Relaxed crystal structures

Ba23Sr6CuO30 (P1), relaxed in PBE0:
{"group": "P1", "cell": {"a": 6.714, "b": 6.666, "c": 32.741, "alpha": 65.56, "beta": 65.42, "gamma": 80.01}, "sites": [["Cu", "1a", 0.1377, 0.0689, 0.0072], ["O", "1a", -0.0077, 0.0244, 0.0735], ["Ba", "1a", 0.0043, 0.0118, 0.1652], ["O", "1a", 0.9891, 0.013, 0.2473], ["Ba", "1a", 0.0031, 0.0072, 0.332], ["O", "1a", 0.9848, 0.0095, 0.416], ["Ba", "1a", -0.0008, 0.0027, 0.4998], ["O", "1a", 0.9805, 0.0058, 0.5835], ["Ba", "1a", -0.0045, -0.002, 0.6674], ["O", "1a", 0.9765, 0.0014, 0.7497], ["Ba", "1a", -0.0037, -0.0064, 0.8335], ["O", "1a", -0.0295, 1.0001, 0.9123], ["O", "1a", 0.36, 0.8754, 0.9839], ["Ba", "1a", 0.4527, 0.8262, 0.0632], ["O", "1a", 0.4115, 0.8221, 0.1469], ["Ba", "1a", 0.4092, 0.806, 0.2318], ["O", "1a", 0.4132, 0.8217, 0.3131], ["Ba", "1a", 0.4065, 0.802, 0.3989], ["O", "1a", 0.4099, 0.8176, 0.4806], ["Ba", "1a", 0.4028, 0.7977, 0.5666], ["O", "1a", 0.4065, 0.812, 0.6487], ["Ba", "1a", 0.3988, 0.7906, 0.735], ["O", "1a", 0.4026, 0.8051, 0.8189], ["Ba", "1a", 0.3997, 0.8136, 0.9016], ["O", "1a", 0.2058, 0.3565, 0.9566], ["Ba", "1a", 0.1995, 0.4547, 0.0338], ["O", "1a", 0.2124, 0.4003, 0.1162], ["Ba", "1a", 0.211, 0.4039, 0.1981], ["O", "1a", 0.2224, 0.3957, 0.2814], ["Ba", "1a", 0.2034, 0.397, 0.3663], ["O", "1a", 0.2195, 0.3923, 0.4485], ["Ba", "1a", 0.1994, 0.3933, 0.5339], ["O", "1a", 0.2159, 0.3895, 0.6161], ["Ba", "1a", 0.1953, 0.3899, 0.7014], ["O", "1a", 0.2119, 0.389, 0.7842], ["Ba", "1a", 0.1934, 0.3718, 0.8721], ["O", "1a", 0.5624, 0.2415, 0.0167], ["Sr", "1a", 0.6025, 0.2077, 0.0972], ["O", "1a", 0.6114, 0.2063, 0.1814], ["Sr", "1a", 0.6057, 0.2056, 0.265], ["O", "1a", 0.6053, 0.2033, 0.3477], ["Sr", "1a", 0.6014, 0.2003, 0.4332], ["O", "1a", 0.5999, 0.199, 0.5154], ["Sr", "1a", 0.5971, 0.1958, 0.6012], ["O", "1a", 0.5938, 0.1952, 0.6834], ["Sr", "1a", 0.5942, 0.1938, 0.7681], ["O", "1a", 0.5875, 0.1918, 0.8486], ["Sr", "1a", 0.6164, 0.2052, 0.9371], ["O", "1a", 0.7748, 0.5611, 0.0552], ["Ba", "1a", 0.811, 0.6106, 0.1308], ["O", "1a", 0.7984, 0.5935, 0.2158], ["Ba", "1a", 0.7998, 0.6023, 0.2993], ["O", "1a", 0.795, 0.5856, 0.3841], ["Ba", "1a", 0.796, 0.5987, 0.4669], ["O", "1a", 0.7906, 0.5809, 0.552], ["Ba", "1a", 0.7924, 0.5948, 0.6345], ["O", "1a", 0.7867, 0.5778, 0.7197], ["Ba", "1a", 0.7884, 0.5903, 0.8028], ["O", "1a", 0.7793, 0.5823, 0.8884], ["Ba", "1a", 0.8247, 0.5841, 0.969]]}

Ba23Sr6CuO30 (P1), relaxed in PBE0:
{"group": "P1", "cell": {"a": 6.707, "b": 18.419, "c": 10.919, "alpha": 81.28, "beta": 65.43, "gamma": 86.32}, "sites": [["Cu", "1a", 0.1479, 0.0156, 0.0205], ["O", "1a", 0.9919, 0.0065, 0.2118], ["Ba", "1a", 0.0015, 0.001, 0.49], ["O", "1a", 0.9774, 0.0018, 0.7226], ["O", "1a", 0.3773, 0.9525, 0.9202], ["Ba", "1a", 0.4529, 0.9358, 0.1588], ["O", "1a", 0.4141, 0.9395, 0.4082], ["Ba", "1a", 0.4023, 0.9375, 0.6659], ["O", "1a", 0.2177, 0.1126, 0.9208], ["Ba", "1a", 0.2007, 0.1389, 0.1719], ["O", "1a", 0.2156, 0.1306, 0.4136], ["Ba", "1a", 0.2009, 0.1241, 0.6723], ["O", "1a", 0.5676, 0.074, 0.0842], ["Sr", "1a", 0.6016, 0.0685, 0.3251], ["O", "1a", 0.6043, 0.0668, 0.5616], ["Sr", "1a", 0.6215, 0.0671, 0.8402], ["O", "1a", 0.7825, 0.8495, 0.0866], ["Ba", "1a", 0.8116, 0.8685, 0.324], ["O", "1a", 0.7878, 0.8631, 0.583], ["Ba", "1a", 0.8124, 0.8689, 0.8323], ["Ba", "1a", 0.8049, 0.1931, 1.0035], ["O", "1a", 0.7847, 0.1964, 0.2528], ["Ba", "1a", 0.7934, 0.1988, 0.504], ["O", "1a", 0.7923, 0.1933, 0.7546], ["Ba", "1a", 0.4086, 0.2681, 0.8333], ["Ba", "1a", 0.4032, 0.2669, 0.3364], ["O", "1a", 0.4113, 0.2712, 0.0788], ["O", "1a", 0.4063, 0.2706, 0.5853], ["O", "1a", 0.9882, 0.334, 0.9201], ["O", "1a", 0.9797, 0.3358, 0.4208], ["Ba", "1a", -0.0033, 0.3358, 0.1678], ["Ba", "1a", 0.002, 0.3331, 0.6684], ["Sr", "1a", 0.6, 0.3987, 0.0018], ["Sr", "1a", 0.6003, 0.4001, 0.5017], ["O", "1a", 0.5996, 0.3998, 0.2506], ["O", "1a", 0.5964, 0.3968, 0.7523], ["Ba", "1a", 0.199, 0.466, 0.8345], ["Ba", "1a", 0.1997, 0.466, 0.3341], ["O", "1a", 0.2183, 0.4637, 0.0795], ["O", "1a", 0.2167, 0.4638, 0.5809], ["Ba", "1a", 0.1967, 0.8059, 1.0017], ["Ba", "1a", 0.2068, 0.8006, 0.4965], ["O", "1a", 0.2134, 0.7995, 0.2466], ["O", "1a", 0.2068, 0.8016, 0.7476], ["Sr", "1a", 0.5977, 0.732, 0.1668], ["Sr", "1a", 0.6018, 0.7364, 0.6668], ["O", "1a", 0.6005, 0.7352, 0.4142], ["O", "1a", 0.5969, 0.7359, 0.9098], ["O", "1a", 0.9854, 0.6689, 0.086], ["O", "1a", 0.9816, 0.67, 0.5871], ["Ba", "1a", -0.0029, 0.6691, 0.333], ["Ba", "1a", -0.0012, 0.6703, 0.8338], ["Ba", "1a", 0.401, 0.6022, -0.0019], ["Ba", "1a", 0.4025, 0.601, 0.5002], ["O", "1a", 0.4049, 0.6044, 0.2473], ["O", "1a", 0.4065, 0.6065, 0.7457], ["Ba", "1a", 0.7938, 0.5335, 0.168], ["Ba", "1a", 0.7946, 0.5339, 0.6691], ["O", "1a", 0.7889, 0.5274, 0.422], ["O", "1a", 0.7919, 0.5271, 0.9201]]}

Ba23Sr6CuO30 (P1), relaxed in PBE0:
{"group": "P1", "cell": {"a": 8.605, "b": 8.62, "c": 16.388, "alpha": 90.44, "beta": 90.27, "gamma": 89.71}, "sites": [["Cu", "1a", 0.1551, 0.3155, 0.0432], ["Sr", "1a", 0.9918, 1.0048, 1.0002], ["Ba", "1a", 0.8201, 0.5963, -0.0007], ["Ba", "1a", 0.5669, 0.2105, 0.001], ["Ba", "1a", 0.399, 0.7721, -0.0004], ["O", "1a", 0.5358, 0.5099, -0.0021], ["O", "1a", 0.0966, 0.7474, 0.0003], ["O", "1a", 0.9492, 0.3029, 0.0022], ["O", "1a", 0.2656, 0.1368, 0.006], ["O", "1a", 0.7068, 0.9204, 0.0011], ["Sr", "1a", 0.5007, 0.4962, 0.1626], ["Ba", "1a", 0.7018, 0.8925, 0.1642], ["Ba", "1a", 0.2968, 0.0847, 0.1715], ["Ba", "1a", 0.1013, 0.6935, 0.1609], ["Ba", "1a", 0.8842, 0.2897, 0.1713], ["O", "1a", 0.9988, 0.998, 0.1683], ["O", "1a", 0.5937, 0.2103, 0.165], ["O", "1a", 0.4025, 0.7842, 0.1654], ["O", "1a", 0.7914, 0.5913, 0.1659], ["O", "1a", 0.2173, 0.3948, 0.1466], ["Sr", "1a", -0.0023, -0.0049, 0.3336], ["Ba", "1a", 0.2008, 0.3962, 0.3347], ["Ba", "1a", 0.7966, 0.6017, 0.333], ["Ba", "1a", 0.5977, 0.1995, 0.3355], ["Ba", "1a", 0.3978, 0.7905, 0.3342], ["O", "1a", 0.4972, 0.4968, 0.3244], ["O", "1a", 0.0961, 0.7081, 0.33], ["O", "1a", 0.9042, 0.287, 0.3318], ["O", "1a", 0.287, 0.095, 0.3327], ["O", "1a", 0.7103, 0.9042, 0.3325], ["Sr", "1a", 0.5016, 0.5, 0.5036], ["Ba", "1a", 0.7017, 0.8971, 0.5022], ["Ba", "1a", 0.2968, 0.0986, 0.5014], ["Ba", "1a", 0.1006, 0.7028, 0.5009], ["Ba", "1a", 0.8959, 0.2956, 0.5011], ["O", "1a", 0.0002, -0.001, 0.4958], ["O", "1a", 0.5957, 0.2124, 0.4996], ["O", "1a", 0.4038, 0.7871, 0.4992], ["O", "1a", 0.7878, 0.5943, 0.4983], ["O", "1a", 0.2145, 0.4038, 0.4916], ["Sr", "1a", -0.0004, 0.0003, 0.6715], ["Ba", "1a", 0.2025, 0.4002, 0.6634], ["Ba", "1a", 0.7994, 0.6038, 0.6692], ["Ba", "1a", 0.6018, 0.2035, 0.6702], ["Ba", "1a", 0.397, 0.7994, 0.6704], ["O", "1a", 0.5044, 0.5022, 0.6605], ["O", "1a", 0.096, 0.7171, 0.6654], ["O", "1a", 0.9038, 0.2883, 0.6677], ["O", "1a", 0.2874, 0.096, 0.6684], ["O", "1a", 0.7124, 0.9072, 0.6668], ["Sr", "1a", 0.5013, 0.4993, 0.8365], ["Ba", "1a", 0.7009, 0.9011, 0.8372], ["Ba", "1a", 0.2885, 0.1171, 0.8369], ["Ba", "1a", 0.108, 0.6964, 0.8377], ["Ba", "1a", 0.9061, 0.3032, 0.8362], ["O", "1a", -0.0004, 0.0052, 0.8319], ["O", "1a", 0.5984, 0.2167, 0.8367], ["O", "1a", 0.4062, 0.7894, 0.8357], ["O", "1a", 0.7919, 0.5971, 0.8328], ["O", "1a", 0.2201, 0.4095, 0.816]]}

Ba23Sr6CuO30 (P1), relaxed in PBE0:
{"group": "P1", "cell": {"a": 13.906, "b": 8.623, "c": 10.913, "alpha": 89.56, "beta": 78.29, "gamma": 71.64}, "sites": [["Cu", "1a", 0.0324, 0.0706, 0.0532], ["O", "1a", 0.9897, 0.0103, 0.2183], ["Ba", "1a", -0.0028, 0.0033, 0.4934], ["O", "1a", 0.9878, 0.9986, 0.7215], ["O", "1a", 0.1717, 0.0158, 0.9591], ["Ba", "1a", 0.2083, 0.0032, 0.2072], ["O", "1a", 0.1968, 0.0137, 0.4514], ["Ba", "1a", 0.1934, 0.0016, 0.7036], ["Ba", "1a", 0.4052, -0.005, 0.8969], ["Ba", "1a", 0.3992, -0.0015, 0.4065], ["O", "1a", 0.399, 0.9836, 0.1474], ["O", "1a", 0.3982, 0.9859, 0.6523], ["O", "1a", 0.7825, -0.0024, 0.046], ["Sr", "1a", 0.7993, 0.0037, 0.2933], ["O", "1a", 0.7993, 0.0003, 0.5348], ["Sr", "1a", 0.8022, 0.0021, 0.8058], ["Ba", "1a", 0.5956, 0.0002, 0.1017], ["Ba", "1a", 0.6047, -0.0035, 0.5977], ["O", "1a", 0.607, 0.0013, 0.3471], ["O", "1a", 0.6016, -0.0005, 0.8456], ["O", "1a", 0.9589, 0.2874, 0.0178], ["Ba", "1a", 0.9344, 0.3461, 0.2713], ["O", "1a", 0.9422, 0.3348, 0.5147], ["Ba", "1a", 0.9403, 0.3145, 0.7718], ["Sr", "1a", 0.1383, 0.3306, 0.9666], ["Sr", "1a", 0.1328, 0.3381, 0.4703], ["O", "1a", 0.1342, 0.335, 0.2178], ["O", "1a", 0.134, 0.3323, 0.7133], ["O", "1a", 0.3268, 0.3279, 0.9199], ["O", "1a", 0.326, 0.333, 0.4192], ["Ba", "1a", 0.3316, 0.3399, 0.1688], ["Ba", "1a", 0.3316, 0.3363, 0.6691], ["Ba", "1a", 0.743, 0.3179, 0.0665], ["Ba", "1a", 0.7333, 0.332, 0.568], ["O", "1a", 0.7382, 0.3199, 0.315], ["O", "1a", 0.7386, 0.3167, 0.8165], ["O", "1a", 0.5313, 0.3475, 0.1183], ["O", "1a", 0.5306, 0.3486, 0.6184], ["Ba", "1a", 0.5358, 0.3368, 0.3667], ["Ba", "1a", 0.5346, 0.3375, 0.8684], ["O", "1a", 0.0741, 0.623, 0.9808], ["Ba", "1a", 0.0667, 0.6719, 0.2248], ["O", "1a", 0.0697, 0.6545, 0.478], ["Ba", "1a", 0.0631, 0.6735, 0.7406], ["Ba", "1a", 0.2607, 0.6717, 0.9357], ["Ba", "1a", 0.2674, 0.6637, 0.4359], ["O", "1a", 0.2738, 0.6685, 0.1817], ["O", "1a", 0.2737, 0.6683, 0.6839], ["O", "1a", 0.4639, 0.6683, 0.8837], ["O", "1a", 0.4666, 0.6683, 0.3819], ["Sr", "1a", 0.469, 0.6627, 0.1333], ["Sr", "1a", 0.4665, 0.6666, 0.6363], ["Ba", "1a", 0.8707, 0.6914, 0.0322], ["Ba", "1a", 0.8699, 0.6709, 0.536], ["O", "1a", 0.866, 0.6816, 0.2806], ["O", "1a", 0.8634, 0.6823, 0.7862], ["O", "1a", 0.6612, 0.6603, 0.0843], ["O", "1a", 0.6581, 0.6662, 0.5851], ["Ba", "1a", 0.6656, 0.6697, 0.3318], ["Ba", "1a", 0.6694, 0.665, 0.8362]]}

Ba23Sr6CuO30 (P1), relaxed in r2SCAN:
{"group": "P1", "cell": {"a": 6.718, "b": 6.678, "c": 32.781, "alpha": 114.01, "beta": 65.34, "gamma": 99.65}, "sites": [["Cu", "1a", 0.1441, 0.0193, 0.0155], ["O", "1a", 0.9987, 0.0034, 0.0775], ["Ba", "1a", 0.0121, 0.0087, 0.1656], ["O", "1a", 0.9918, 0.0097, 0.2488], ["Ba", "1a", 0.0052, 0.0069, 0.3334], ["O", "1a", 0.9857, 0.0096, 0.4176], ["Ba", "1a", -0.0024, 0.0059, 0.5012], ["O", "1a", 0.9788, 0.0084, 0.5852], ["Ba", "1a", -0.0095, 0.0046, 0.6688], ["O", "1a", 0.9719, 0.0074, 0.7513], ["Ba", "1a", -0.0116, -0.006, 0.8331], ["O", "1a", 0.9722, -0.0102, 0.9114], ["O", "1a", 0.3698, 0.8279, 0.9606], ["Ba", "1a", 0.4799, 0.82, 0.0329], ["O", "1a", 0.4209, 0.8159, 0.116], ["Ba", "1a", 0.4189, 0.806, 0.1985], ["O", "1a", 0.4165, 0.82, 0.283], ["Ba", "1a", 0.4066, 0.804, 0.3667], ["O", "1a", 0.411, 0.8183, 0.4502], ["Ba", "1a", 0.4005, 0.8025, 0.5341], ["O", "1a", 0.405, 0.8164, 0.6177], ["Ba", "1a", 0.3963, 0.8002, 0.7011], ["O", "1a", 0.3998, 0.8125, 0.7856], ["Ba", "1a", 0.3767, 0.8046, 0.8739], ["O", "1a", 0.2074, 0.3047, 0.0122], ["Ba", "1a", 0.2174, 0.4165, 0.102], ["O", "1a", 0.2265, 0.3882, 0.1803], ["Ba", "1a", 0.2101, 0.3994, 0.2653], ["O", "1a", 0.2259, 0.3911, 0.3464], ["Ba", "1a", 0.2025, 0.3987, 0.4333], ["O", "1a", 0.2188, 0.3908, 0.514], ["Ba", "1a", 0.1943, 0.3981, 0.6013], ["O", "1a", 0.2125, 0.391, 0.6821], ["Ba", "1a", 0.1909, 0.3962, 0.7682], ["O", "1a", 0.2008, 0.3929, 0.8516], ["Ba", "1a", 0.1891, 0.3767, 0.9364], ["O", "1a", 0.5843, 0.2191, 0.0552], ["Sr", "1a", 0.6182, 0.2031, 0.131], ["O", "1a", 0.6159, 0.2008, 0.213], ["Sr", "1a", 0.6074, 0.2032, 0.3], ["O", "1a", 0.6056, 0.2007, 0.3807], ["Sr", "1a", 0.6001, 0.2019, 0.4677], ["O", "1a", 0.5976, 0.2, 0.5486], ["Sr", "1a", 0.5936, 0.2006, 0.6352], ["O", "1a", 0.5887, 0.1989, 0.7162], ["Sr", "1a", 0.5865, 0.1995, 0.8037], ["O", "1a", 0.5869, 0.1965, 0.883], ["Sr", "1a", 0.6125, 0.1815, 0.9668], ["O", "1a", 0.7803, 0.5352, 0.981], ["Ba", "1a", 0.8325, 0.5669, 0.0614], ["O", "1a", 0.7976, 0.5849, 0.1479], ["Ba", "1a", 0.8031, 0.6042, 0.2337], ["O", "1a", 0.7988, 0.584, 0.3147], ["Ba", "1a", 0.7984, 0.6018, 0.4004], ["O", "1a", 0.7923, 0.5822, 0.482], ["Ba", "1a", 0.792, 0.6002, 0.5679], ["O", "1a", 0.7847, 0.5805, 0.6497], ["Ba", "1a", 0.7806, 0.5995, 0.7369], ["O", "1a", 0.7751, 0.5762, 0.8186], ["Ba", "1a", 0.8024, 0.5898, 0.9017]]}
